Relaxed structures from a DFT study of interstitial C at the coincidence interface of B20 CoSi(001) with Ti(0001)

They can include metastable forms and reference structures, such as a clean host or a free molecule. Learned potentials proposed many of the starting structures, and made any amorphous part.

A periodic cell (CCo72Si72Ti60), relaxed in r2SCAN with the first 39 atoms held:
205
Lattice="8.7644 0 0 -4.3822 13.1466 0 -0.5568 0.8516 22.4265" pbc="T T T"
Ti 0.111 4.222 18.52
Ti 4.551 6.603 18.522
Ti 4.428 11.947 18.452
Ti 4.497 1.356 18.684
Ti 0.084 9.249 18.672
Ti 2.911 4.484 18.986
Ti -1.334 6.698 18.956
Ti -2.708 9.281 19.018
Ti 7.466 1.507 19.138
Ti 1.796 1.921 19.108
Ti 3.014 9.566 19.143
Ti 6.134 4.07 19.152
Ti 1.827 7.018 19.178
Ti 1.752 12.111 19.162
Ti -1.797 12.254 19.228
Si -0.18 3.221 20.836
Si 4.22 3.202 20.804
Co 0.727 5.451 20.755
Co 5.112 5.558 20.763
Si 4.209 7.787 20.784
Co 0.681 0.978 20.904
Co 5.21 1.097 20.881
Si -0.12 7.792 20.871
Co 0.829 9.996 20.851
Co 5.079 10.062 20.914
Si 4.046 12.08 20.899
Si -0.081 12.095 21.037
Si 2.914 1.052 21.503
Si -1.48 5.448 21.462
Si 2.891 5.506 21.492
Si -1.456 9.915 21.501
Co 2.01 3.299 21.65
Co -2.36 7.752 21.628
Co 6.377 3.297 21.727
Co 2.012 7.764 21.725
Si 7.277 1.048 21.767
Si 2.903 9.891 21.763
Co -2.349 12.098 21.817
Co 1.991 12.1 21.922
Co 0.382 5.912 0.526
Co 4.77 5.941 0.512
Co 0.419 1.534 0.602
Co 4.755 1.512 0.558
Si 1.262 3.775 0.565
Si 5.63 3.785 0.572
Si 1.251 8.165 0.648
Si 5.663 8.181 0.615
Co 0.376 10.271 0.667
Co 4.779 10.341 0.681
Si -3.111 12.53 0.713
Si 1.235 12.549 0.732
Si 2.634 1.58 1.419
Co 3.507 3.718 1.442
Si 2.635 5.948 1.393
Si -1.758 5.953 1.352
Si 7.005 1.588 1.453
Co -0.872 3.716 1.459
Co -0.883 8.097 1.492
Co 3.516 8.099 1.516
Si -1.749 10.335 1.487
Si 2.637 10.341 1.546
Co -0.88 12.496 1.555
Co 3.508 12.499 1.584
Co 1.316 4.63 2.733
Co 5.693 4.637 2.724
Co 1.319 0.276 2.825
Co 5.694 0.276 2.827
Si 0.441 2.407 2.821
Si 4.815 2.406 2.814
Si 0.439 6.765 2.783
Si 4.836 6.771 2.792
Co 1.31 9.008 2.802
Co 5.696 9.015 2.795
Si 0.44 11.172 2.878
Si 4.835 11.177 2.889
Si -0.932 4.585 3.595
Si 3.46 4.581 3.599
Si -0.922 8.969 3.642
Si 3.453 0.215 3.682
Si 7.834 0.218 3.696
Co 2.591 2.444 3.687
Co 6.964 2.447 3.692
Co -1.798 6.82 3.653
Co 2.585 6.818 3.655
Si 3.468 8.969 3.659
Co -1.791 11.219 3.73
Co 2.585 11.221 3.743
Co 0.395 5.895 4.919
Co 4.788 5.899 4.928
Co 0.399 1.53 4.99
Co 4.784 1.53 4.989
Si 1.265 3.756 4.986
Si 5.645 3.76 4.997
Si 1.276 8.145 4.992
Si 5.662 8.149 5.009
Co 0.395 10.296 4.997
Co 4.788 10.299 5.007
Si -3.108 12.536 5.075
Si 1.269 12.539 5.074
Si -1.746 5.946 5.784
Si 2.649 5.934 5.77
Si 2.64 1.568 5.86
Si 7.013 1.573 5.866
Co -0.874 3.699 5.859
Co 3.516 3.695 5.857
Co -0.872 8.108 5.853
Co 3.52 8.099 5.852
Si -1.738 10.355 5.867
Si 2.66 10.351 5.864
Co -0.868 12.49 5.938
Co 3.516 12.484 5.942
Co 1.325 4.621 7.103
Co 5.715 4.625 7.124
Si 0.456 6.771 7.117
Co 1.344 9.023 7.12
Si 0.45 2.39 7.233
Si 4.846 6.78 7.17
Co -3.049 9.021 7.158
Co -3.043 13.398 7.218
Co 1.337 13.402 7.228
Si 4.838 2.394 7.264
Si 0.468 11.175 7.262
Si 4.839 11.164 7.313
Co 2.615 6.765 7.95
Si -0.94 4.576 7.969
Si 3.48 4.58 7.975
Co -1.79 6.851 7.995
Si 3.506 8.945 8.012
Si -0.911 8.972 7.998
Co 2.619 2.438 8.092
Co 6.964 2.462 8.131
Co -1.778 11.199 8.136
Co 2.608 11.173 8.139
Si -0.91 13.338 8.115
Si 3.465 13.33 8.095
Co 0.381 5.897 9.201
Si 1.324 8.11 9.242
Co 4.815 5.868 9.271
Co 0.396 1.516 9.387
Si 1.275 3.789 9.377
Co 0.452 10.222 9.361
Co 4.782 1.505 9.451
Co 4.809 10.214 9.466
Si 5.67 3.748 9.627
Si 5.717 8.079 9.56
Si 1.291 12.439 9.601
Si -3.068 12.5 9.635
Si -1.704 5.939 10.088
Co 3.497 7.887 10.102
Co 3.451 3.854 10.217
Si 2.454 5.898 10.175
Co -0.768 8.009 10.185
Si -1.68 10.187 10.234
Si 2.614 1.583 10.282
Si 6.979 1.578 10.28
Co -0.811 3.721 10.264
Si 2.631 10.142 10.348
Co 3.514 12.385 10.331
Co -0.865 12.481 10.356
Ti 1.266 8.022 11.806
Ti 0.159 0.762 11.877
Ti 5.377 5.453 11.874
Ti 1.437 3.195 11.987
Ti 0.077 5.573 12.001
Ti 0.311 10.715 12.018
Ti 4.478 2.758 12.054
Ti 4.258 8.624 12.055
Ti -2.956 11.234 12.128
Ti 1.288 13.423 12.098
C 2.3 9.732 12.243
Ti -1.513 8.575 12.388
Ti 7.318 3.236 12.465
Ti 2.869 5.787 12.634
Ti 3.155 11.516 12.595
Ti -1.371 13.579 12.551
Ti -1.551 6.382 14.168
Ti 2.734 9.119 14.249
Ti 7.29 1.134 14.296
Ti 1.252 1.571 14.347
Ti 2.942 3.73 14.33
Ti 5.562 4.211 14.346
Ti -3.235 9.531 14.341
Ti 1.101 6.853 14.358
Ti -1.4 11.626 14.403
Ti 4.573 6.924 14.547
Ti 1.205 12.107 14.468
Ti 0.23 4.234 14.584
Ti 4.622 1.565 14.719
Ti 0.107 9.464 14.734
Ti -4.058 12.172 14.793
Ti 2.821 5.714 16.389
Ti 7.195 3.04 16.474
Ti -1.633 8.252 16.464
Ti 2.769 10.94 16.489
Ti -1.582 13.555 16.576
Ti 1.854 3.119 16.701
Ti 6.231 5.638 16.668
Ti 0.168 6.171 16.733
Ti 1.812 8.354 16.745
Ti 0.181 0.947 16.8
Ti 4.442 8.773 16.774
Ti -2.521 10.905 16.793
Ti 1.898 13.586 16.793
Ti 4.5 3.51 16.857
Ti 0.107 11.426 16.921

A periodic cell (CCo72Si72Ti60), relaxed in r2SCAN with the first 39 atoms held:
205
Lattice="8.7644 0 0 -4.3822 13.1466 0 -0.5568 0.8516 22.4265" pbc="T T T"
Ti 0.111 4.222 18.52
Ti 4.551 6.603 18.522
Ti 4.428 11.947 18.452
Ti 4.497 1.356 18.684
Ti 0.084 9.249 18.672
Ti 2.911 4.484 18.986
Ti -1.334 6.698 18.956
Ti -2.708 9.281 19.018
Ti 7.466 1.507 19.138
Ti 1.796 1.921 19.108
Ti 3.014 9.566 19.143
Ti 6.134 4.07 19.152
Ti 1.827 7.018 19.178
Ti 1.752 12.111 19.162
Ti -1.797 12.254 19.228
Si -0.18 3.221 20.836
Si 4.22 3.202 20.804
Co 0.727 5.451 20.755
Co 5.112 5.558 20.763
Si 4.209 7.787 20.784
Co 0.681 0.978 20.904
Co 5.21 1.097 20.881
Si -0.12 7.792 20.871
Co 0.829 9.996 20.851
Co 5.079 10.062 20.914
Si 4.046 12.08 20.899
Si -0.081 12.095 21.037
Si 2.914 1.052 21.503
Si -1.48 5.448 21.462
Si 2.891 5.506 21.492
Si -1.456 9.915 21.501
Co 2.01 3.299 21.65
Co -2.36 7.752 21.628
Co 6.377 3.297 21.727
Co 2.012 7.764 21.725
Si 7.277 1.048 21.767
Si 2.903 9.891 21.763
Co -2.349 12.098 21.817
Co 1.991 12.1 21.922
Co 0.382 5.913 0.528
Co 4.77 5.942 0.513
Co 0.419 1.537 0.603
Co 4.754 1.514 0.559
Si 1.263 3.777 0.567
Si 5.63 3.787 0.573
Si 1.251 8.166 0.649
Si 5.662 8.182 0.616
Co 0.376 10.272 0.667
Co 4.778 10.342 0.681
Si -3.111 12.532 0.713
Si 1.235 12.551 0.731
Si 2.633 1.584 1.419
Co 3.507 3.722 1.445
Si -1.759 5.955 1.354
Si 2.634 5.95 1.395
Si 7.005 1.592 1.454
Co -0.872 3.72 1.462
Co -0.884 8.098 1.493
Co 3.516 8.1 1.516
Si -1.75 10.337 1.487
Si 2.637 10.342 1.545
Co -0.881 12.5 1.554
Co 3.507 12.502 1.584
Co 1.316 4.634 2.737
Co 5.693 4.641 2.728
Co 1.317 0.283 2.823
Co 5.693 0.282 2.825
Si 0.441 2.413 2.824
Si 4.815 2.413 2.816
Si 0.438 6.768 2.788
Si 4.835 6.774 2.795
Co 1.309 9.01 2.803
Co 5.694 9.017 2.794
Si 0.437 11.175 2.875
Si 4.834 11.18 2.887
Si -0.931 4.591 3.6
Si 3.46 4.587 3.604
Si -0.925 8.972 3.641
Si 3.451 0.224 3.68
Si 7.834 0.226 3.695
Co 2.591 2.453 3.69
Co 6.965 2.456 3.695
Co -1.799 6.823 3.657
Co 2.585 6.821 3.66
Si 3.466 8.971 3.66
Co -1.794 11.225 3.726
Co 2.583 11.225 3.739
Co 0.396 5.901 4.927
Co 4.789 5.904 4.936
Co 0.398 1.54 4.994
Co 4.782 1.539 4.989
Si 1.266 3.764 4.996
Si 5.647 3.768 5.005
Si 1.274 8.149 4.996
Si 5.658 8.152 5.011
Co 0.392 10.3 4.993
Co 4.786 10.303 5.002
Si -3.111 12.546 5.071
Si 1.268 12.545 5.063
Si 2.651 5.944 5.783
Si -1.747 5.953 5.794
Si 2.637 1.581 5.863
Si 7.019 1.584 5.866
Co -0.871 3.711 5.867
Co 3.516 3.709 5.87
Co -0.876 8.112 5.853
Co 3.518 8.102 5.859
Si -1.744 10.36 5.86
Si 2.657 10.351 5.856
Co -0.874 12.501 5.927
Co 3.513 12.491 5.936
Co 1.336 4.632 7.115
Co 5.71 4.635 7.141
Si 0.458 6.784 7.124
Co 1.34 9.027 7.125
Si 4.844 6.787 7.185
Co -3.053 9.028 7.157
Si 0.455 11.175 7.238
Co -3.055 13.413 7.217
Co 1.338 13.408 7.21
Si 0.444 2.401 7.261
Si 4.842 2.407 7.253
Si 4.836 11.175 7.298
Si -0.939 4.597 7.974
Si 3.481 4.589 8.012
Co 2.612 6.788 7.973
Co -1.788 6.857 8.008
Si -0.92 8.974 7.993
Si 3.495 8.953 8.02
Co 2.622 2.447 8.1
Co 6.968 2.468 8.13
Co -1.799 11.217 8.121
Co 2.612 11.161 8.11
Si -0.921 13.346 8.095
Si 3.476 13.335 8.099
Co 0.391 5.91 9.199
Co 4.808 5.9 9.306
Si 1.317 8.121 9.289
Co 0.403 10.232 9.326
Co 0.385 1.529 9.438
Co 4.807 1.512 9.414
Si 1.301 3.804 9.397
Co 4.805 10.224 9.438
Si 5.711 8.095 9.541
Si 1.284 12.464 9.452
Si 5.675 3.774 9.61
Si -3.086 12.526 9.671
Si -1.697 5.971 10.142
Co 3.486 7.947 10.145
Co -0.788 3.788 10.22
Si 2.484 5.927 10.18
Co -0.752 8.034 10.207
Si -1.736 10.186 10.213
Si 2.668 1.578 10.264
Si 6.97 1.612 10.306
Co 3.478 3.852 10.274
Si 2.58 10.187 10.318
Co 3.481 12.36 10.298
Co -0.856 12.45 10.318
Ti 5.364 5.346 11.914
Ti 0.247 5.712 11.932
Ti 1.415 8.265 11.883
Ti -0.095 0.631 11.998
Ti 1.503 3.122 11.973
Ti 0.135 10.697 12.004
Ti 1.185 13.125 11.966
Ti 4.718 2.573 12.072
Ti 4.407 8.468 12.108
Ti -3.096 11.207 12.105
C 6.738 1.611 12.229
Ti -1.444 8.532 12.403
Ti -1.301 3.479 12.45
Ti -1.487 13.563 12.526
Ti 2.941 5.918 12.628
Ti 2.979 11.126 12.664
Ti -1.512 6.347 14.151
Ti 7.134 1.172 14.261
Ti 1.175 1.597 14.345
Ti 2.979 3.733 14.281
Ti 1.145 6.875 14.339
Ti 2.858 8.999 14.324
Ti -3.185 9.514 14.334
Ti 5.584 4.176 14.381
Ti -1.45 11.621 14.383
Ti 1.137 12.051 14.469
Ti 0.3 4.274 14.61
Ti 4.647 6.867 14.616
Ti 0.207 9.476 14.682
Ti -4.166 12.169 14.686
Ti 4.493 1.526 14.794
Ti 2.829 5.705 16.381
Ti -1.596 8.259 16.445
Ti 7.218 3.042 16.479
Ti 2.755 10.918 16.482
Ti -1.622 13.544 16.598
Ti 1.864 3.108 16.691
Ti 6.266 5.632 16.683
Ti 0.194 6.182 16.737
Ti 0.148 0.933 16.788
Ti 1.84 8.349 16.761
Ti 4.479 8.761 16.795
Ti -2.553 10.91 16.774
Ti 1.872 13.577 16.792
Ti 4.503 3.511 16.853
Ti 0.084 11.416 16.916

A periodic cell (Co72Si72Ti60), relaxed in r2SCAN with the first 39 atoms held:
204
Lattice="8.7644 0 0 -4.3822 13.1466 0 -0.5568 0.8516 22.4265" pbc="T T T"
Ti 0.111 4.222 18.52
Ti 4.551 6.603 18.522
Ti 4.428 11.947 18.452
Ti 4.497 1.356 18.684
Ti 0.084 9.249 18.672
Ti 2.911 4.484 18.986
Ti -1.334 6.698 18.956
Ti -2.708 9.281 19.018
Ti 7.466 1.507 19.138
Ti 1.796 1.921 19.108
Ti 3.014 9.566 19.143
Ti 6.134 4.07 19.152
Ti 1.827 7.018 19.178
Ti 1.752 12.111 19.162
Ti -1.797 12.254 19.228
Si -0.18 3.221 20.836
Si 4.22 3.202 20.804
Co 0.727 5.451 20.755
Co 5.112 5.558 20.763
Si 4.209 7.787 20.784
Co 0.681 0.978 20.904
Co 5.21 1.097 20.881
Si -0.12 7.792 20.871
Co 0.829 9.996 20.851
Co 5.079 10.062 20.914
Si 4.046 12.08 20.899
Si -0.081 12.095 21.037
Si 2.914 1.052 21.503
Si -1.48 5.448 21.462
Si 2.891 5.506 21.492
Si -1.456 9.915 21.501
Co 2.01 3.299 21.65
Co -2.36 7.752 21.628
Co 6.377 3.297 21.727
Co 2.012 7.764 21.725
Si 7.277 1.048 21.767
Si 2.903 9.891 21.763
Co -2.349 12.098 21.817
Co 1.991 12.1 21.922
Co 0.375 5.915 0.529
Co 4.764 5.944 0.515
Co 0.412 1.539 0.605
Co 4.748 1.516 0.56
Si 1.256 3.777 0.568
Si 5.624 3.787 0.574
Si 1.245 8.168 0.65
Si 5.657 8.183 0.617
Co 0.37 10.274 0.669
Co 4.772 10.344 0.683
Si -3.116 12.534 0.714
Si 1.229 12.552 0.733
Si 2.625 1.587 1.423
Co 3.499 3.724 1.447
Si -1.767 5.958 1.356
Si 2.626 5.952 1.398
Si 6.997 1.594 1.457
Co -0.881 3.723 1.464
Co -0.891 8.102 1.495
Co 3.507 8.104 1.518
Si -1.757 10.341 1.49
Si 2.629 10.346 1.548
Co -0.889 12.503 1.557
Co 3.499 12.506 1.587
Co 1.303 4.638 2.738
Co 5.679 4.645 2.73
Co 1.305 0.287 2.827
Co 5.679 0.287 2.829
Si 0.427 2.417 2.828
Si 4.802 2.416 2.821
Si 0.426 6.772 2.79
Si 4.822 6.778 2.799
Co 1.296 9.016 2.805
Co 5.681 9.023 2.797
Si 0.425 11.18 2.88
Si 4.821 11.185 2.892
Si -0.947 4.595 3.602
Si 3.445 4.591 3.607
Si -0.939 8.979 3.644
Si 3.437 0.23 3.685
Si 7.819 0.231 3.7
Co 2.576 2.458 3.696
Co 6.948 2.46 3.7
Co -1.815 6.829 3.66
Co 2.57 6.827 3.663
Si 3.452 8.978 3.663
Co -1.808 11.233 3.732
Co 2.569 11.233 3.745
Co 0.375 5.907 4.928
Co 4.767 5.91 4.94
Co 0.377 1.546 5
Co 4.763 1.546 4.999
Si 1.245 3.769 4.999
Si 5.626 3.773 5.011
Si 1.256 8.158 4.997
Si 5.639 8.161 5.014
Co 0.374 10.311 5
Co 4.766 10.313 5.01
Si -3.13 12.553 5.08
Si 1.25 12.555 5.075
Si 2.628 5.95 5.785
Si -1.77 5.958 5.795
Si 2.616 1.589 5.871
Si 6.994 1.59 5.877
Co -0.896 3.715 5.872
Co 3.495 3.715 5.875
Co -0.896 8.123 5.852
Co 3.497 8.113 5.862
Si -1.764 10.371 5.868
Si 2.636 10.365 5.865
Co -0.893 12.511 5.938
Co 3.491 12.503 5.95
Co 1.303 4.639 7.118
Co 5.678 4.643 7.148
Si 0.431 6.791 7.122
Co 1.316 9.04 7.126
Co 1.305 0.277 7.227
Co 5.695 0.275 7.232
Si 4.813 6.794 7.189
Co -3.083 9.039 7.162
Si 0.421 2.409 7.261
Si 4.812 2.413 7.277
Si 0.436 11.193 7.254
Si 4.812 11.189 7.311
Si -0.97 4.597 7.979
Si 3.45 4.604 8.007
Co 2.586 6.801 7.97
Co -1.817 6.869 7.996
Si -0.945 8.988 7.988
Si 3.469 8.973 8.023
Co 2.588 2.464 8.108
Co -1.818 11.23 8.132
Co 2.581 11.191 8.133
Si -0.94 13.362 8.11
Si 3.443 13.352 8.117
Co 6.941 2.48 8.152
Co 0.341 5.918 9.2
Co 4.765 5.916 9.323
Si 1.28 8.13 9.278
Co 0.381 10.239 9.334
Co 0.365 1.546 9.433
Si 1.238 3.814 9.415
Co 4.758 1.521 9.455
Si 5.678 8.115 9.522
Co 4.775 10.247 9.458
Si 5.633 3.775 9.622
Si 1.257 12.465 9.559
Si -3.107 12.527 9.669
Si -1.74 5.996 10.104
Co 3.446 7.965 10.142
Si 2.417 5.951 10.168
Co -0.782 8.043 10.201
Si -1.744 10.193 10.22
Si 2.595 1.597 10.277
Si 6.966 1.602 10.315
Co -0.862 3.777 10.288
Co 3.421 3.884 10.255
Si 2.553 10.184 10.308
Co 3.463 12.387 10.332
Co -0.884 12.487 10.346
Ti 5.469 5.332 11.935
Ti 0.13 5.645 11.945
Ti 1.415 8.256 11.873
Ti 0.04 0.561 12.026
Ti 4.519 2.705 12.03
Ti 1.401 3.125 12.007
Ti 0.184 10.793 11.964
Ti 4.446 8.418 12.098
Ti -3.043 11.191 12.132
Ti 1.295 13.366 12.079
Ti -1.413 8.539 12.403
Ti 7.356 3.212 12.491
Ti -1.425 13.572 12.526
Ti 2.953 5.868 12.584
Ti 3.012 11.175 12.615
Ti -1.514 6.354 14.171
Ti 7.264 1.116 14.311
Ti 2.958 3.739 14.284
Ti 1.151 6.855 14.315
Ti 2.878 9.002 14.29
Ti -3.165 9.496 14.338
Ti 1.238 1.583 14.357
Ti 5.584 4.155 14.371
Ti -1.417 11.626 14.386
Ti 1.191 12.061 14.441
Ti 0.258 4.245 14.584
Ti 4.647 6.855 14.601
Ti 4.607 1.545 14.706
Ti 0.234 9.48 14.65
Ti -4.116 12.148 14.7
Ti 2.835 5.704 16.379
Ti -1.578 8.262 16.443
Ti 7.217 3.025 16.48
Ti 2.776 10.912 16.474
Ti -1.574 13.551 16.576
Ti 1.864 3.113 16.695
Ti 6.269 5.628 16.683
Ti 0.198 6.173 16.728
Ti 1.846 8.344 16.744
Ti 0.185 0.924 16.794
Ti 4.508 3.503 16.848
Ti 4.489 8.755 16.786
Ti -2.529 10.911 16.78
Ti 1.898 13.569 16.788
Ti 0.108 11.409 16.902

A slab (Co72Si72Ti60, net moment 20.8 μB), relaxed in r2SCAN with the first 39 atoms held:
204
Lattice="8.7644 0 0 -4.3822 13.1466 0 0 0 33.56" pbc="T T F"
Ti 4.428 11.947 12.849
Ti 0.111 4.222 12.916
Ti 4.551 6.603 12.919
Ti 4.497 1.356 13.08
Ti 0.084 9.249 13.068
Ti 2.911 4.484 13.382
Ti -1.334 6.698 13.352
Ti -2.708 9.281 13.414
Ti 7.467 1.507 13.534
Ti 1.796 1.92 13.504
Ti 6.134 4.07 13.548
Ti 3.014 9.566 13.54
Ti 1.827 7.018 13.574
Ti 1.752 12.111 13.559
Ti -1.797 12.254 13.624
Si -0.18 3.221 15.232
Si 4.22 3.202 15.201
Co 0.727 5.451 15.152
Co 5.113 5.558 15.16
Si 4.209 7.787 15.181
Co 0.829 9.996 15.248
Co 0.681 0.977 15.3
Co 5.21 1.097 15.277
Si -0.12 7.792 15.267
Co 5.079 10.062 15.31
Si 4.046 12.08 15.295
Si -0.081 12.095 15.434
Si 2.914 1.052 15.899
Si -1.48 5.448 15.858
Si 2.891 5.506 15.888
Si -1.456 9.915 15.897
Co 2.011 3.299 16.046
Co -2.36 7.752 16.024
Co 6.377 3.297 16.123
Co 2.012 7.764 16.122
Si 7.277 1.048 16.164
Si 2.903 9.891 16.159
Co -2.349 12.098 16.213
Co 1.991 12.1 16.318
Ti 5.702 0.488 6.545
Ti 1.331 3.099 6.512
Ti 0.042 5.628 6.521
Ti 5.707 5.728 6.502
Ti 4.405 8.274 6.533
Ti 1.311 8.39 6.526
Ti -3.074 11.03 6.548
Ti 0.012 0.373 6.561
Ti 4.418 2.982 6.552
Ti -0.005 10.908 6.576
Ti 2.992 0.574 6.85
Ti 7.377 3.213 6.827
Ti 2.993 5.842 6.84
Ti -1.397 8.484 6.844
Ti 2.965 11.113 6.873
Ti 2.92 3.809 8.64
Ti -1.469 6.443 8.616
Ti 7.281 1.19 8.664
Ti 1.271 1.52 8.725
Ti 5.651 4.147 8.72
Ti 1.258 6.804 8.698
Ti 2.906 9.073 8.661
Ti -3.119 9.431 8.713
Ti -1.492 11.724 8.71
Ti 1.231 12.059 8.758
Ti 4.551 1.54 9.048
Ti 0.186 4.185 8.989
Ti 4.594 6.811 8.98
Ti 0.17 9.466 9.05
Ti 4.543 12.067 9.055
Ti 2.835 5.693 10.828
Ti 7.203 3.01 10.928
Ti -1.582 8.261 10.908
Ti 2.744 10.91 10.914
Ti 2.797 0.409 11.007
Ti 6.25 0.415 11.147
Ti 1.845 3.098 11.076
Ti 6.258 5.614 11.081
Ti 0.2 6.151 11.118
Ti 1.827 8.333 11.126
Ti -2.557 10.915 11.14
Ti 0.166 0.893 11.169
Ti 4.496 3.49 11.218
Ti 4.471 8.741 11.164
Ti 0.087 11.411 11.273
Co 4.208 6.795 17.34
Co -0.153 2.4 17.425
Co 4.192 2.366 17.384
Si 0.703 4.635 17.39
Si 5.064 4.641 17.401
Co -0.189 6.769 17.354
Si 5.096 9.033 17.445
Si 0.698 0.236 17.531
Si 5.06 0.257 17.549
Si 0.688 9.016 17.477
Co -0.199 11.127 17.488
Co 4.213 11.191 17.508
Si 2.067 2.446 18.241
Si 2.068 6.808 18.227
Si 6.438 6.812 18.188
Si 6.438 2.445 18.281
Co -1.435 4.572 18.286
Co 2.941 4.585 18.273
Co -1.449 8.946 18.323
Co 2.948 8.951 18.348
Si -2.322 11.181 18.319
Co 2.942 0.196 18.367
Co 7.321 0.207 18.408
Si 2.07 11.191 18.373
Co 0.751 1.14 19.633
Co 5.11 1.137 19.641
Si 4.244 3.276 19.64
Co 0.738 5.498 19.564
Co 5.125 5.503 19.56
Si -0.134 7.624 19.634
Si 4.263 7.63 19.637
Co 0.734 9.86 19.634
Co 5.122 9.864 19.631
Si -0.128 3.276 19.651
Si -0.136 12.021 19.705
Si 4.26 12.028 19.711
Si -1.5 5.454 20.439
Si 2.885 5.454 20.438
Si 2.876 1.079 20.496
Si 7.259 1.082 20.509
Co 2.017 3.323 20.513
Co 6.39 3.319 20.517
Co -2.37 7.677 20.506
Co 2.008 7.678 20.509
Si -1.499 9.815 20.483
Si 2.886 9.816 20.498
Co -2.368 12.072 20.552
Co 2.007 12.074 20.566
Co -0.182 2.402 21.804
Co 4.195 2.404 21.805
Si 0.691 4.636 21.837
Si 5.07 4.636 21.837
Co -0.185 6.763 21.791
Co 4.199 6.764 21.788
Co -0.188 11.143 21.825
Co 4.197 11.146 21.826
Si 0.69 0.254 21.87
Si 5.066 0.254 21.874
Si 0.691 8.997 21.859
Si 5.076 8.998 21.858
Co 2.928 0.205 22.737
Co 7.312 0.205 22.737
Si 2.057 2.449 22.665
Si 6.439 2.449 22.667
Co -1.451 4.586 22.711
Co 2.931 4.587 22.711
Si 2.062 6.816 22.654
Si 6.443 6.816 22.654
Co -1.453 8.957 22.727
Co 2.93 8.957 22.728
Si -2.322 11.2 22.682
Si 2.061 11.2 22.687
Co 0.749 1.134 24.005
Co 5.13 1.134 24.005
Co 0.748 5.51 23.989
Co 5.13 5.51 23.989
Co 0.748 9.887 24.005
Co 5.131 9.888 24.004
Si -0.143 3.272 24.067
Si 4.239 3.272 24.067
Si -0.141 7.643 24.064
Si 4.242 7.643 24.064
Si -0.142 12.031 24.079
Si 4.241 12.032 24.079
Si 2.872 1.067 24.889
Si 7.255 1.066 24.89
Co 1.992 3.295 24.891
Co 6.374 3.295 24.891
Si -1.509 5.446 24.876
Si 2.873 5.446 24.876
Co -2.39 7.67 24.889
Co 1.992 7.671 24.889
Si -1.508 9.824 24.888
Si 2.875 9.824 24.888
Co -2.39 12.055 24.901
Co 1.992 12.055 24.902
Co -0.149 2.363 26.171
Co 4.234 2.363 26.171
Co -0.147 6.739 26.166
Co 4.235 6.739 26.166
Co -0.148 11.122 26.178
Co 4.234 11.122 26.177
Si 0.722 0.215 26.438
Si 5.104 0.215 26.439
Si 0.723 4.597 26.432
Si 5.106 4.597 26.431
Si 0.724 8.973 26.434
Si 5.106 8.973 26.434
Co 2.91 0.155 27.014
Co 7.293 0.154 27.014
Co -1.471 4.537 27.005
Co 2.912 4.537 27.005
Co -1.47 8.914 27.01
Co 2.912 8.914 27.01
Si 2.091 2.365 27.056
Si 6.473 2.364 27.056
Si 2.093 6.742 27.051
Si 6.475 6.742 27.052
Si -2.289 11.123 27.061
Si 2.093 11.123 27.061
